Relaxed structures: Fm-3m Pt(100) on R32 Ni3S2(10-11)

2 cells of Pt(100) on 1 of Ni3S2(10-11), with [010] along [1-10-1]; the film is strained by +2.7% and +1.7% in the plane and −3.7% along its normal. The learned potential PET-MAD placed the film on the substrate, for up to three pairs of terminations. DFT then relaxed up to 6 Å on each side of the interface, with the rest of the substrate held and the rest of the film rigid, and the same atoms of each slab alone.

The interface (Ni9Pt12S6), relaxed in r2SCAN+rVV10:
27
Lattice="4.0214 0 0 0.039 4.0212 0 0 0 34.56" pbc="T T F"
S 1.015 1.051 6.578
Ni 3.016 0.219 6.711
Ni 1.098 3.072 7.571
S 3.122 3.098 8.601
Ni 0.121 1.109 8.668
Ni 3.055 0.044 10.6
S 1.067 1.042 10.646
Ni 1.094 3.034 11.625
Ni 0.049 1.053 12.645
S 3.092 3.058 12.618
Ni 2.993 0.014 14.621
S 0.994 1.012 14.658
Ni 1.045 2.985 15.706
Ni 3.963 1.007 16.646
S 3.02 3.098 16.68
Pt 2.04 0.408 18.422
Pt 0.166 2.451 18.656
Pt 0.127 0.423 20.494
Pt 2.147 2.396 20.494
Pt 2.138 0.403 22.38
Pt 0.147 2.427 22.366
Pt 0.129 0.415 24.227
Pt 2.159 2.425 24.227
Pt 2.142 0.415 26.116
Pt 0.151 2.425 26.116
Pt 0.132 0.416 27.959
Pt 2.162 2.426 27.959

The strained slab of Fm-3m Pt(100) alone (Pt12), relaxed in r2SCAN+rVV10:
12
Lattice="4.0214 0 0 0.039 4.0212 0 0 0 22.4" pbc="T T F"
Pt 2.113 0.423 6.584
Pt 0.122 2.434 6.584
Pt 0.102 0.423 8.405
Pt 2.132 2.434 8.405
Pt 2.112 0.423 10.267
Pt 0.121 2.434 10.267
Pt 0.102 0.423 12.144
Pt 2.132 2.433 12.144
Pt 2.114 0.423 14.034
Pt 0.123 2.433 14.034
Pt 0.104 0.424 15.876
Pt 2.134 2.434 15.876
